Relaxed point defects in MgPb3Se4 (R-3m)

Each is one defect in a periodic cell, named by the atoms that it adds and removes. Nearby atoms may have rearranged, and its site needn't be the most stable one. Unless it was free, the lattice is the bulk crystal's, which may come from another functional.

One Se vacancy (Mg7Pb21Se27, charge +2), relaxed in r2SCAN+rVV10:
55
Lattice="-10.5227 -3.6452 0 -8.4182 7.2903 0 -2.1045 -1.2151 -13.9667" pbc="T T T"
Mg -16.838 2.393 -13.954
Mg -14.703 -1.205 -13.942
Mg -12.652 2.447 -13.939
Se -12.607 -2.454 -12.597
Se -18.925 1.192 -12.562
Se -12.651 4.865 -12.618
Se -14.724 1.207 -12.53
Se -8.618 -2.539 -12.427
Se -6.073 1.056 -12.367
Se -10.506 1.5 -12.391
Pb -10.564 -3.649 -10.698
Pb -10.526 3.752 -10.66
Pb -16.819 0.038 -10.639
Pb -12.638 0.029 -10.637
Pb -8.415 0.033 -10.582
Pb -4.143 -0.042 -10.645
Pb -14.726 3.653 -10.638
Se -12.607 2.464 -8.859
Se -14.697 -1.239 -8.841
Se -10.522 -1.229 -8.821
Se -6.293 -1.219 -8.817
Se -16.864 2.415 -8.837
Se -8.447 2.464 -8.832
Pb -14.724 1.212 -7.074
Pb -12.628 -2.471 -6.959
Pb -8.414 -2.426 -7.017
Pb -10.523 1.206 -7.01
Pb -6.318 1.225 -7.015
Pb -8.477 4.908 -6.968
Pb -12.565 4.889 -6.93
Se -6.479 3.767 -5.351
Se -12.657 -0.181 -5.288
Se -14.55 3.729 -5.272
Se -8.413 0 -5.163
Se -10.483 -3.626 -5.098
Se -4.241 0.028 -5.13
Se -10.519 3.601 -5.094
Pb -10.498 -1.222 -3.346
Pb -6.311 -1.224 -3.329
Pb -16.855 2.381 -3.309
Pb -12.613 2.427 -3.279
Pb -8.413 2.391 -3.323
Pb -4.207 2.411 -3.297
Pb -10.531 6.071 -3.342
Se -8.428 -2.459 -1.496
Se -2.169 1.283 -1.509
Se -8.395 4.921 -1.52
Se -14.734 1.158 -1.366
Se -10.452 1.269 -1.384
Se -12.662 4.817 -1.44
Se -6.299 1.219 -1.274
Mg -8.424 -0.116 -0.06
Mg -6.411 3.721 -0.052
Mg -4.133 0.04 -0.029
Mg -18.928 3.633 -0.025

One Se vacancy (Mg7Pb21Se27, charge -2), relaxed in r2SCAN+rVV10:
55
Lattice="-10.5227 -3.6452 0 -8.4182 7.2903 0 -2.1045 -1.2151 -13.9667" pbc="T T T"
Mg -10.498 -1.176 -13.964
Mg -16.902 2.438 -13.959
Mg -8.446 2.449 -13.955
Mg -6.28 -1.235 -13.949
Mg -12.55 2.432 -13.931
Mg -10.521 6.061 -13.946
Se -14.65 1.211 -12.574
Se -12.645 -2.423 -12.487
Se -8.455 -2.405 -12.521
Se -10.473 1.15 -12.542
Se -6.214 1.13 -12.496
Se -12.592 4.869 -12.511
Se -18.923 1.239 -12.45
Pb -16.793 0.041 -10.697
Pb -12.584 0.039 -10.717
Pb -8.339 0.038 -10.651
Pb -14.832 3.676 -10.687
Pb -4.108 -0.016 -10.613
Pb -10.67 -3.642 -10.457
Pb -10.586 3.799 -10.292
Se -16.851 2.376 -8.876
Se -8.332 2.501 -8.874
Se -6.291 -1.277 -8.808
Se -14.692 -1.246 -8.809
Se -10.463 -1.135 -8.797
Se -12.731 2.393 -8.819
Pb -9.034 5.103 -7.477
Pb -12.492 -2.543 -7.233
Pb -12.367 4.784 -7.235
Pb -8.399 -2.491 -6.962
Pb -6.26 1.186 -6.955
Pb -10.489 1.314 -6.963
Pb -14.789 1.159 -6.936
Se -12.577 0.004 -5.225
Se -8.418 -0.005 -5.206
Se -6.356 3.639 -5.161
Se -10.554 -3.643 -5.11
Se -4.168 0 -5.15
Se -14.73 3.63 -5.132
Se -10.527 3.677 -5.06
Pb -10.544 -1.275 -3.364
Pb -16.811 2.419 -3.39
Pb -4.228 2.427 -3.423
Pb -6.252 -1.248 -3.343
Pb -12.616 2.392 -3.315
Pb -8.415 2.41 -3.3
Pb -10.524 6.089 -3.315
Se -8.446 -2.412 -1.417
Se -14.785 1.199 -1.359
Se -10.525 1.242 -1.41
Se -6.271 1.223 -1.443
Se -2.066 1.246 -1.397
Se -8.426 4.836 -1.396
Se -12.683 4.869 -1.399
Mg -12.629 -0.005 -0.026

One Pb vacancy (Mg7Pb20Se28, charge -2), relaxed in r2SCAN+rVV10:
55
Lattice="-10.5227 -3.6452 0 -8.4182 7.2903 0 -2.1045 -1.2151 -13.9667" pbc="T T T"
Mg -10.513 -1.217 -13.963
Mg -16.828 2.421 -13.965
Se -12.619 -2.469 -12.571
Se -8.388 -2.431 -12.563
Se -10.536 1.212 -12.558
Se -18.928 1.212 -12.535
Se -14.712 1.202 -12.531
Se -6.314 1.224 -12.531
Se -12.632 4.867 -12.533
Pb -16.839 0.028 -10.661
Pb -10.6 -3.641 -10.603
Pb -8.365 -0.036 -10.603
Pb -4.202 0.008 -10.605
Pb -12.599 0.081 -10.6
Pb -14.719 3.688 -10.605
Pb -10.554 3.666 -10.62
Se -12.625 2.449 -8.86
Se -10.553 6.052 -8.856
Se -14.733 -1.193 -8.796
Se -10.52 -1.225 -8.762
Se -6.288 -1.225 -8.842
Se -16.847 2.42 -8.805
Se -8.4 2.424 -8.814
Pb -12.659 -2.513 -6.991
Pb -8.332 -2.421 -6.984
Pb -6.264 1.15 -6.985
Pb -14.696 1.298 -6.985
Pb -10.572 1.283 -6.996
Pb -8.5 4.847 -6.993
Se -10.506 -3.635 -5.172
Se -12.623 -0.023 -5.183
Se -8.431 0.003 -5.161
Se -6.311 3.653 -5.215
Se -4.211 -0.019 -5.122
Se -14.699 3.667 -5.124
Se -10.547 3.656 -5.133
Pb -6.28 -1.238 -3.356
Pb -4.233 2.349 -3.377
Pb -16.752 2.423 -3.372
Pb -12.633 2.422 -3.369
Pb -8.469 2.469 -3.374
Pb -10.535 6.031 -3.37
Pb -10.518 -1.242 -3.314
Se -8.429 -2.43 -1.44
Se -10.519 1.205 -1.444
Se -6.298 1.218 -1.42
Se -2.12 1.226 -1.446
Se -14.737 1.253 -1.407
Se -12.618 4.852 -1.443
Se -8.445 4.859 -1.414
Mg -10.529 -3.636 -0.012
Mg -12.627 -0.001 -0.004
Mg -4.234 0.003 -0.005
Mg -10.497 3.644 -0.004
Mg -6.32 3.644 -0.012

One interstitial Se atom (Mg7Pb21Se29, charge -2), relaxed in r2SCAN+rVV10:
57
Lattice="-10.5227 -3.6452 0 -8.4182 7.2903 0 -2.1045 -1.2151 -13.9667" pbc="T T T"
Mg -6.41 -1.276 -13.965
Mg -10.604 -1.116 -13.952
Mg -16.812 2.416 -13.953
Mg -12.696 2.44 -13.946
Mg -8.335 2.389 -13.948
Se -8.574 -2.389 -12.573
Se -6.286 1.099 -12.552
Se -12.739 -1.772 -12.501
Se -14.745 1.293 -12.515
Se -10.475 1.279 -12.537
Se -18.377 0.873 -12.404
Se -13.146 4.623 -12.421
Se -10.448 6.119 -12.105
Pb -4.127 0.006 -10.758
Pb -10.426 -3.755 -10.652
Pb -8.43 0.017 -10.655
Pb -10.505 3.713 -10.717
Pb -16.623 -0.181 -10.601
Pb -12.586 0.218 -10.625
Pb -14.968 3.628 -10.639
Se -10.536 -1.2 -8.83
Se -6.358 -1.204 -8.762
Se -8.376 2.416 -8.777
Se -12.719 2.631 -8.706
Se -14.513 -1.262 -8.617
Se -16.882 2.232 -8.609
Se -10.486 6.058 -8.614
Pb -10.563 1.227 -7.084
Pb -8.427 -2.491 -7.037
Pb -14.683 1.179 -6.974
Pb -6.29 1.214 -7.047
Pb -12.644 4.903 -6.965
Pb -12.559 -2.479 -6.932
Pb -8.432 4.795 -6.919
Se -8.447 0.023 -5.199
Se -12.569 -0.002 -5.08
Se -4.186 0.048 -5.074
Se -10.577 3.628 -5.102
Se -6.265 3.625 -5.077
Se -14.8 3.679 -5.104
Se -10.478 -3.692 -5.011
Pb -10.514 -1.195 -3.36
Pb -6.328 -1.209 -3.357
Pb -8.438 2.391 -3.36
Pb -16.802 2.373 -3.344
Pb -12.652 2.419 -3.34
Pb -4.209 2.428 -3.318
Pb -10.567 6.028 -3.347
Se -10.545 1.314 -1.506
Se -12.72 4.873 -1.473
Se -8.385 -2.409 -1.389
Se -14.682 1.189 -1.438
Se -6.343 1.248 -1.424
Se -2.131 1.224 -1.402
Se -8.429 4.817 -1.363
Mg -10.531 -3.641 -0.596
Mg -12.671 0.094 -0.009

One interstitial Mg atom (Mg8Pb21Se28, charge +2), loosely relaxed in r2SCAN+rVV10:
57
Lattice="-10.5227 -3.6452 0 -8.4182 7.2903 0 -2.1045 -1.2151 -13.9667" pbc="T T T"
Mg -6.289 -1.232 -13.943
Mg -2.126 -1.214 -13.942
Mg -12.635 2.44 -13.949
Se -8.442 -2.456 -12.585
Se -12.628 -2.396 -12.578
Se -18.91 1.218 -12.578
Se -14.734 1.183 -12.576
Se -10.49 1.192 -12.583
Se -6.328 1.225 -12.58
Se -12.624 4.864 -12.4
Pb -4.219 0.447 -10.781
Pb -15.106 3.46 -10.792
Pb -10.161 3.456 -10.785
Pb -10.625 -3.613 -10.653
Pb -8.372 -0.076 -10.66
Pb -16.839 0.025 -10.63
Pb -12.574 0.113 -10.644
Mg -12.632 4.863 -9.785
Se -10.58 6.046 -8.852
Se -10.526 -1.216 -8.833
Se -6.26 -1.248 -8.846
Se -14.71 -1.114 -8.807
Se -16.931 2.411 -8.822
Se -8.35 2.358 -8.823
Se -12.631 2.495 -8.829
Pb -12.626 -2.421 -6.978
Pb -8.428 -2.425 -6.976
Pb -10.513 1.199 -6.977
Pb -6.25 1.196 -6.947
Pb -14.757 1.279 -6.939
Pb -8.451 4.816 -6.948
Pb -12.62 4.861 -6.59
Se -10.532 -3.655 -5.188
Se -12.639 0.02 -5.184
Se -8.401 0.002 -5.16
Se -6.318 3.639 -5.156
Se -4.198 0.028 -5.103
Se -10.5 3.611 -5.102
Se -14.769 3.655 -5.093
Pb -10.523 -1.25 -3.347
Pb -6.325 -1.213 -3.26
Pb -16.893 2.4 -3.303
Pb -12.621 2.391 -3.279
Pb -8.388 2.372 -3.281
Pb -4.196 2.44 -3.302
Pb -10.5 6.071 -3.263
Se -14.75 1.23 -1.466
Se -8.442 -2.422 -1.447
Se -10.532 1.219 -1.441
Se -6.307 1.226 -1.43
Se -2.107 1.195 -1.416
Se -12.606 4.88 -1.414
Se -8.448 4.872 -1.397
Mg -12.644 -0.009 -0.082
Mg -8.428 -0.008 -0.07
Mg -14.719 3.649 -0.087
Mg -6.312 3.666 -0.066

One interstitial Pb atom (Mg7Pb22Se28, charge +2), relaxed in r2SCAN+rVV10:
57
Lattice="-10.5227 -3.6452 0 -8.4182 7.2903 0 -2.1045 -1.2151 -13.9667" pbc="T T T"
Se -18.783 1.141 -12.805
Se -12.637 -2.334 -12.73
Se -12.761 4.813 -12.686
Se -10.523 1.195 -12.552
Se -8.378 -2.444 -12.53
Se -14.71 1.2 -12.548
Se -6.304 1.222 -12.538
Pb -10.45 6.022 -11.434
Pb -12.71 -0.104 -10.685
Pb -8.401 0.02 -10.669
Pb -16.887 0.138 -10.705
Pb -14.62 3.645 -10.684
Pb -10.109 -3.374 -10.433
Pb -4.575 0.245 -10.427
Pb -10.56 3.129 -10.416
Se -10.502 -1.157 -8.793
Se -6.37 -1.227 -8.808
Se -14.8 -1.133 -8.794
Se -12.667 2.323 -8.8
Se -16.791 2.441 -8.801
Se -8.384 2.402 -8.811
Se -10.568 6.116 -8.481
Pb -8.431 4.881 -6.955
Pb -12.632 -2.405 -6.925
Pb -8.441 -2.441 -6.861
Pb -10.506 1.242 -6.866
Pb -6.299 1.192 -6.886
Pb -12.629 4.828 -6.948
Pb -14.744 1.232 -6.812
Se -8.415 0.002 -5.165
Se -4.216 -0.007 -5.181
Se -10.518 3.643 -5.156
Se -10.528 -3.635 -5.122
Se -12.644 0.064 -5.112
Se -14.78 3.647 -5.085
Se -6.295 3.632 -5.126
Pb -10.56 6.039 -3.355
Pb -10.523 -1.185 -3.341
Pb -6.275 -1.221 -3.316
Pb -16.808 2.376 -3.335
Pb -12.629 2.435 -3.277
Pb -8.435 2.402 -3.3
Pb -4.228 2.425 -3.336
Se -8.393 -2.388 -1.517
Se -14.696 1.164 -1.475
Se -2.127 1.231 -1.515
Se -8.468 4.833 -1.491
Se -12.678 4.888 -1.454
Se -6.326 1.225 -1.401
Se -10.512 1.266 -1.449
Mg -10.517 -3.619 -0.547
Mg -12.642 0.016 -0.055
Mg -6.346 3.618 -0.055
Mg -14.678 3.652 -0.064
Mg -8.394 -0.034 -0.044
Mg -4.191 0.061 -0.046
Mg -10.537 3.638 -0.028

Se in place of one Mg atom (Mg6Pb21Se29, charge +2), relaxed in r2SCAN+rVV10:
56
Lattice="-10.5227 -3.6452 0 -8.4182 7.2903 0 -2.1045 -1.2151 -13.9667" pbc="T T T"
Mg -6.35 -1.21 -13.965
Mg -8.408 2.412 -13.959
Se -12.624 -2.49 -12.589
Se -18.962 1.252 -12.563
Se -8.425 -2.446 -12.542
Se -14.72 1.193 -12.524
Se -10.527 1.218 -12.533
Se -6.306 1.214 -12.532
Se -12.622 4.874 -12.539
Pb -8.43 0.019 -10.661
Pb -10.515 -3.598 -10.61
Pb -16.816 0.005 -10.647
Pb -4.233 0.038 -10.625
Pb -12.623 0.07 -10.629
Pb -10.515 3.639 -10.62
Pb -14.767 3.669 -10.645
Se -14.785 -1.166 -8.863
Se -12.636 2.388 -8.867
Se -10.547 -1.215 -8.789
Se -6.304 -1.219 -8.841
Se -8.405 2.429 -8.818
Se -16.801 2.468 -8.85
Se -10.516 6.06 -8.783
Pb -12.628 -2.427 -6.975
Pb -8.417 -2.439 -6.983
Pb -14.723 1.224 -6.962
Pb -10.525 1.217 -6.983
Pb -6.322 1.211 -7.004
Pb -12.631 4.871 -6.981
Pb -8.42 4.862 -6.99
Se -10.534 -3.627 -5.19
Se -12.643 0.007 -5.153
Se -10.502 3.65 -5.185
Se -8.411 0.046 -5.105
Se -4.247 -0.033 -5.124
Se -6.262 3.601 -5.107
Se -14.741 3.653 -5.132
Pb -10.533 -1.207 -3.359
Pb -16.815 2.398 -3.353
Pb -10.534 6.032 -3.365
Pb -6.277 -1.239 -3.332
Pb -12.62 2.418 -3.316
Pb -8.426 2.367 -3.347
Pb -4.23 2.43 -3.331
Se -8.424 -2.439 -1.434
Se -14.741 1.219 -1.442
Se -10.522 1.214 -1.44
Se -6.326 1.241 -1.449
Se -2.085 1.186 -1.41
Se -12.623 4.881 -1.433
Se -8.424 4.923 -1.386
Se -10.524 -3.642 -0.001
Mg -12.641 0.026 -0.009
Mg -8.401 0.034 0.001
Mg -14.698 3.645 -0.005
Mg -10.542 3.614 -0.004

Se in place of one Mg atom (Mg6Pb21Se29, charge -2), relaxed in r2SCAN+rVV10:
56
Lattice="-10.5227 -3.6452 0 -8.4182 7.2903 0 -2.1045 -1.2151 -13.9667" pbc="T T T"
Se -13.131 4.439 -12.78
Se -2.876 -1.378 -12.72
Se -6.262 1.131 -12.592
Se -14.686 1.225 -12.579
Se -10.448 1.255 -12.562
Se -8.462 -2.446 -12.537
Se -12.572 -2.039 -12.451
Se -18.598 1.044 -12.465
Pb -10.595 -3.666 -10.769
Pb -10.447 3.835 -10.794
Pb -16.736 -0.056 -10.666
Pb -8.396 0.021 -10.651
Pb -12.557 0.164 -10.636
Pb -4.125 0.167 -10.644
Pb -14.831 3.6 -10.483
Se -10.478 -1.241 -8.887
Se -8.412 2.454 -8.872
Se -6.317 -1.192 -8.838
Se -16.948 2.365 -8.846
Se -12.638 2.596 -8.758
Se -10.544 6.11 -8.801
Se -14.557 -1.148 -8.681
Pb -12.594 -2.436 -6.964
Pb -8.427 -2.443 -7.011
Pb -14.705 1.244 -6.975
Pb -10.52 1.214 -7.039
Pb -6.291 1.255 -6.959
Pb -8.443 4.835 -6.991
Pb -12.623 4.908 -6.945
Se -8.457 -0.032 -5.307
Se -12.599 0.011 -5.189
Se -4.162 0.065 -5.172
Se -6.379 3.714 -5.212
Se -10.489 -3.684 -5.095
Se -10.545 3.647 -5.15
Se -14.757 3.667 -5.124
Pb -12.659 2.402 -3.383
Pb -8.416 2.416 -3.361
Pb -10.51 -1.333 -3.267
Pb -6.365 -1.237 -3.325
Pb -4.189 2.439 -3.344
Pb -10.484 6.073 -3.256
Pb -16.87 2.433 -3.224
Se -12.737 4.839 -1.603
Se -8.342 -2.355 -1.461
Se -10.521 1.179 -1.514
Se -6.325 1.239 -1.46
Se -2.252 1.318 -1.55
Se -8.421 4.677 -1.524
Se -14.715 1.223 -1.448
Mg -4.33 0.01 -0.113
Mg -10.436 3.43 -0.109
Mg -12.62 0.006 -0.013
Mg -8.382 0.031 -0.005
Mg -6.257 3.63 -0.019
Mg -14.689 3.654 -0.02

Se in place of one Pb atom (Mg7Pb20Se29, charge +2), loosely relaxed in r2SCAN+rVV10:
56
Lattice="-10.5227 -3.6452 0 -8.4182 7.2903 0 -2.1045 -1.2151 -13.9667" pbc="T T T"
Mg -6.302 -1.213 -13.955
Mg -2.131 -1.203 -13.957
Mg -12.604 2.424 -13.939
Mg -14.716 -0.971 -13.842
Mg -17.08 2.319 -13.842
Mg -8.192 2.284 -13.828
Se -8.373 -2.5 -12.656
Se -12.689 -2.439 -12.621
Se -19.065 1.127 -12.585
Se -6.154 1.17 -12.577
Se -10.468 1.259 -12.625
Se -14.767 1.368 -12.594
Se -12.608 4.833 -12.514
Pb -10.554 -3.62 -10.645
Pb -16.826 0.02 -10.576
Pb -8.403 0.003 -10.625
Pb -4.166 -0.015 -10.612
Pb -12.63 0.052 -10.65
Pb -10.558 3.634 -10.625
Pb -14.751 3.707 -10.64
Se -14.722 -1.192 -8.862
Se -6.349 -1.216 -8.768
Se -10.539 -1.142 -8.829
Se -16.893 2.44 -8.845
Se -12.645 2.413 -8.818
Se -8.338 2.367 -8.797
Se -10.479 6.073 -8.804
Pb -14.749 1.214 -6.998
Pb -10.541 1.239 -6.98
Pb -6.283 1.202 -6.958
Pb -12.622 4.863 -6.967
Pb -8.446 -2.46 -6.949
Pb -12.628 -2.448 -6.939
Pb -8.423 4.849 -6.934
Se -12.617 0.029 -5.188
Se -8.424 0.008 -5.182
Se -6.312 3.626 -5.151
Se -14.754 3.672 -5.168
Se -10.614 -3.695 -5.068
Se -4.056 -0.079 -5.011
Se -10.534 3.815 -4.98
Pb -6.322 -1.211 -3.358
Pb -16.826 2.428 -3.356
Pb -4.239 2.411 -3.35
Pb -10.52 -1.246 -3.335
Pb -12.622 2.368 -3.343
Pb -8.424 2.393 -3.336
Se -10.547 6.008 -3.165
Se -2.108 0.878 -1.663
Se -12.334 5.045 -1.673
Se -8.732 5.031 -1.689
Se -8.428 -2.438 -1.46
Se -14.744 1.229 -1.401
Se -10.553 1.216 -1.438
Se -6.299 1.255 -1.446
Mg -8.41 -0.005 -0.027

Se in place of one Pb atom (Mg7Pb20Se29, charge +1, atomic moments summing to 0.7 μB), loosely relaxed in r2SCAN+rVV10:
56
Lattice="-10.5227 -3.6452 0 -8.4182 7.2903 0 -2.1045 -1.2151 -13.9667" pbc="T T T"
Mg -14.708 -1.129 -13.96
Mg -12.704 -4.733 -13.947
Mg -6.24 -1.101 -13.943
Mg -12.621 2.399 -13.906
Mg -17.097 2.282 -13.84
Mg -8.199 2.3 -13.818
Se -8.325 -2.515 -12.707
Se -19.115 1.106 -12.652
Se -14.778 1.298 -12.647
Se -10.484 1.281 -12.629
Se -12.573 -2.389 -12.5
Se -12.615 4.872 -12.526
Se -6.247 1.222 -12.445
Pb -10.533 -3.611 -10.657
Pb -12.625 0.045 -10.656
Pb -14.747 3.675 -10.685
Pb -16.843 0.017 -10.57
Pb -8.404 0.001 -10.623
Pb -4.173 -0.011 -10.594
Pb -10.541 3.626 -10.629
Se -14.731 -1.182 -8.862
Se -10.568 -1.242 -8.894
Se -6.336 -1.218 -8.826
Se -12.626 2.422 -8.796
Se -8.377 2.381 -8.834
Se -16.835 2.456 -8.8
Se -10.486 6.1 -8.808
Pb -14.743 1.207 -6.993
Pb -10.541 1.191 -6.988
Pb -12.616 4.858 -6.979
Pb -12.629 -2.481 -6.908
Pb -8.472 -2.469 -6.949
Pb -6.276 1.169 -6.92
Pb -8.403 4.838 -6.929
Se -10.535 3.521 -5.253
Se -6.299 3.64 -5.161
Se -14.753 3.67 -5.158
Se -10.581 -3.687 -5.149
Se -4.144 -0.057 -5.104
Se -12.62 0.04 -5.141
Se -8.416 0.021 -5.136
Pb -6.34 -1.205 -3.391
Pb -16.817 2.427 -3.395
Pb -8.419 2.364 -3.373
Pb -10.579 -1.326 -3.287
Pb -12.615 2.339 -3.35
Pb -4.17 2.334 -3.318
Se -10.544 5.773 -3.063
Se -12.31 5.103 -1.621
Se -8.76 5.091 -1.643
Se -8.425 -2.415 -1.454
Se -14.775 1.255 -1.456
Se -10.509 1.258 -1.471
Se -6.305 1.287 -1.437
Se -2.11 1.422 -1.338
Mg -8.396 0.012 -0.025

Mg in place of one Se atom (Mg8Pb21Se27, charge +2), loosely relaxed in r2SCAN+rVV10:
56
Lattice="-10.5227 -3.6452 0 -8.4182 7.2903 0 -2.1045 -1.2151 -13.9667" pbc="T T T"
Mg -14.778 -1.278 -13.912
Mg -16.758 2.421 -13.901
Mg -8.456 2.508 -13.904
Mg -12.646 4.887 -13.541
Se -12.566 -2.425 -12.5
Se -8.455 -2.386 -12.485
Se -14.7 1.093 -12.479
Se -10.552 1.168 -12.492
Se -18.852 1.274 -12.461
Se -6.397 1.258 -12.478
Pb -4.217 -0.16 -10.774
Pb -14.581 3.749 -10.751
Pb -10.639 3.729 -10.722
Pb -10.511 -3.603 -10.586
Pb -16.823 0.004 -10.572
Pb -12.615 -0.021 -10.594
Pb -8.442 0.018 -10.593
Se -6.304 -1.238 -8.875
Se -14.742 -1.283 -8.791
Se -16.789 2.459 -8.8
Se -12.613 2.46 -8.839
Se -8.466 2.478 -8.818
Se -10.561 6.075 -8.828
Se -10.496 -1.201 -8.736
Pb -8.404 -2.473 -7.002
Pb -12.619 -2.436 -6.996
Pb -14.722 1.176 -7.038
Pb -6.345 1.211 -7.029
Pb -10.546 1.252 -7.008
Pb -12.644 4.889 -7.015
Pb -8.393 4.882 -7.035
Se -4.186 0.042 -5.17
Se -10.575 3.68 -5.169
Se -10.505 -3.692 -5.142
Se -12.621 0.046 -5.089
Se -14.76 3.624 -5.092
Se -6.299 3.608 -5.141
Se -8.432 0.008 -5.035
Pb -10.527 -1.329 -3.398
Pb -6.251 -1.161 -3.419
Pb -8.522 2.432 -3.414
Pb -16.776 2.425 -3.331
Pb -12.649 2.41 -3.333
Pb -4.236 2.46 -3.349
Pb -10.528 6.065 -3.319
Se -8.226 -2.366 -1.513
Se -10.56 1.023 -1.517
Se -6.477 1.365 -1.512
Se -14.738 1.212 -1.405
Se -2.14 1.023 -1.109
Se -12.455 4.959 -1.089
Se -8.604 5.013 -1.088
Mg -10.02 -3.38 -0.044
Mg -8.421 0.004 0.001
Mg -4.71 0.301 -0.038
Mg -10.54 3.088 -0.045

Mg in place of one Se atom (Mg8Pb21Se27, charge +4), loosely relaxed in r2SCAN+rVV10:
56
Lattice="-10.5227 -3.6452 0 -8.4182 7.2903 0 -2.1045 -1.2151 -13.9667" pbc="T T T"
Mg -10.547 -1.226 -13.909
Mg -6.843 -0.967 -13.925
Mg -12.655 1.922 -13.922
Mg -20.427 2.623 -13.879
Mg -14.764 -1.228 -13.845
Mg -16.799 2.385 -13.81
Mg -8.38 2.456 -13.817
Se -12.602 -2.502 -12.459
Se -8.472 -2.412 -12.402
Se -14.706 1.116 -12.407
Se -18.833 1.21 -12.366
Se -10.552 1.197 -12.436
Se -6.354 1.194 -12.433
Pb -12.593 -0.016 -10.573
Pb -8.445 0 -10.585
Pb -4.195 0.036 -10.555
Pb -14.731 3.653 -10.566
Pb -10.556 3.666 -10.567
Pb -10.533 -3.626 -10.518
Pb -16.811 -0.007 -10.546
Se -8.582 2.522 -8.88
Se -14.747 -1.36 -8.828
Se -6.354 -1.203 -8.769
Se -12.63 2.376 -8.756
Se -16.663 2.484 -8.834
Se -10.483 -1.222 -8.72
Se -10.522 6.088 -8.715
Pb -12.602 -2.396 -7
Pb -8.371 -2.411 -6.976
Pb -10.56 1.158 -6.978
Pb -6.388 1.249 -7.003
Pb -12.681 4.847 -7.048
Pb -8.388 4.846 -7
Pb -14.715 1.211 -6.846
Se -10.544 3.643 -5.251
Se -10.5 -3.66 -5.182
Se -4.268 0.072 -5.239
Se -14.753 3.61 -5.075
Se -6.33 3.622 -5.095
Se -12.593 0.037 -5.004
Se -8.383 0.002 -4.996
Pb -10.569 6.073 -3.881
Pb -10.509 -1.323 -3.283
Pb -6.26 -1.171 -3.345
Pb -16.786 2.404 -3.276
Pb -12.652 2.376 -3.262
Pb -8.51 2.426 -3.348
Pb -4.247 2.451 -3.267
Se -8.204 -2.378 -1.451
Se -6.491 1.342 -1.452
Se -10.55 1.062 -1.447
Se -14.731 1.237 -1.377
Se -2.205 1.297 -1.243
Se -8.413 4.971 -1.072
Se -12.559 4.91 -1.007
Mg -10.499 6.182 -0.983

Mg in place of one Se atom (Mg8Pb21Se27, charge -2), relaxed in r2SCAN+rVV10:
56
Lattice="-10.5227 -3.6452 0 -8.4182 7.2903 0 -2.1045 -1.2151 -13.9667" pbc="T T T"
Mg -12.597 2.408 -13.954
Mg -16.833 2.463 -13.964
Mg -8.452 2.424 -13.939
Se -12.667 -2.46 -12.626
Se -8.352 -2.415 -12.619
Se -18.926 1.231 -12.555
Se -14.699 1.214 -12.551
Se -6.32 1.249 -12.572
Se -12.63 4.865 -12.554
Se -10.508 1.077 -12.546
Pb -4.032 -0.002 -10.758
Pb -10.736 -3.58 -10.708
Pb -16.855 0.033 -10.642
Pb -12.59 0.044 -10.65
Pb -8.337 0 -10.626
Pb -14.825 3.672 -10.633
Pb -10.561 3.753 -10.62
Se -12.699 2.366 -8.908
Se -8.382 2.402 -8.864
Se -14.759 -1.19 -8.803
Se -10.468 -1.154 -8.778
Se -6.211 -1.239 -8.796
Se -16.923 2.443 -8.835
Mg -10.543 6.085 -8.813
Pb -12.581 -2.493 -7.063
Pb -8.348 -2.44 -7.01
Pb -14.785 1.208 -7.033
Pb -10.545 1.217 -7.046
Pb -6.283 1.191 -7.026
Pb -12.376 4.746 -6.948
Pb -8.63 4.86 -6.924
Se -8.44 0.021 -5.177
Se -12.626 0.071 -5.167
Se -10.522 -3.631 -5.147
Se -4.208 -0.026 -5.135
Se -14.791 3.647 -5.071
Se -6.312 3.641 -5.144
Se -10.472 3.656 -5.025
Pb -6.302 -1.262 -3.359
Pb -10.549 -1.225 -3.37
Pb -16.816 2.423 -3.361
Pb -4.213 2.409 -3.407
Pb -12.661 2.361 -3.297
Pb -8.364 2.387 -3.281
Pb -10.518 6.097 -3.293
Se -6.287 1.27 -1.453
Se -12.63 4.868 -1.463
Se -8.455 -2.41 -1.435
Se -14.753 1.249 -1.418
Se -10.537 1.224 -1.434
Se -2.117 1.254 -1.421
Se -8.446 4.828 -1.394
Mg -12.678 0.033 -0.023
Mg -8.357 -0.002 -0.024
Mg -4.202 0.016 0.001
Mg -8.431 7.26 -0.04

Mg in place of one Se atom (Mg8Pb21Se27, charge -4), relaxed in r2SCAN+rVV10:
56
Lattice="-10.5227 -3.6452 0 -8.4182 7.2903 0 -2.1045 -1.2151 -13.9667" pbc="T T T"
Mg -10.515 -1.245 -13.957
Mg -12.587 2.38 -13.953
Mg -8.421 2.448 -13.952
Se -12.651 -2.435 -12.61
Se -8.334 -2.415 -12.64
Se -14.701 1.198 -12.551
Se -18.913 1.258 -12.583
Se -6.401 1.313 -12.564
Se -12.64 4.849 -12.565
Se -10.537 1.077 -12.547
Pb -16.864 0 -10.667
Pb -12.598 -0.022 -10.676
Pb -8.409 -0.009 -10.689
Pb -14.778 3.679 -10.708
Pb -4.023 -0.14 -10.575
Pb -10.694 -3.667 -10.522
Pb -10.54 3.865 -10.54
Se -12.688 2.342 -8.943
Se -6.367 -1.248 -8.818
Se -14.798 -1.148 -8.799
Se -8.337 2.347 -8.834
Se -16.787 2.463 -8.836
Mg -10.519 6.092 -8.769
Se -10.486 -1.12 -8.737
Pb -12.487 4.857 -7.167
Pb -12.634 -2.548 -7.097
Pb -8.527 4.947 -7.124
Pb -8.404 -2.435 -6.985
Pb -14.735 1.242 -7.017
Pb -6.277 1.195 -7.022
Pb -10.552 1.287 -7.016
Se -12.61 0.045 -5.153
Se -8.442 0.024 -5.157
Se -10.534 -3.641 -5.121
Se -4.19 -0.053 -5.081
Se -6.251 3.593 -5.123
Se -14.804 3.66 -5.054
Se -10.475 3.686 -5.06
Pb -10.555 -1.228 -3.369
Pb -16.815 2.399 -3.383
Pb -12.623 2.41 -3.353
Pb -4.217 2.41 -3.372
Pb -8.393 2.452 -3.352
Pb -6.289 -1.241 -3.341
Pb -10.515 6.048 -3.328
Se -6.295 1.251 -1.45
Se -8.466 -2.426 -1.444
Se -10.539 1.22 -1.448
Se -2.101 1.221 -1.384
Se -14.713 1.25 -1.436
Se -12.634 4.858 -1.444
Se -8.433 4.82 -1.341
Mg -10.515 -3.632 -0.004
Mg -12.65 -0.022 -0.002
Mg -4.227 0.028 -0.016
Mg -14.758 3.664 -0.02
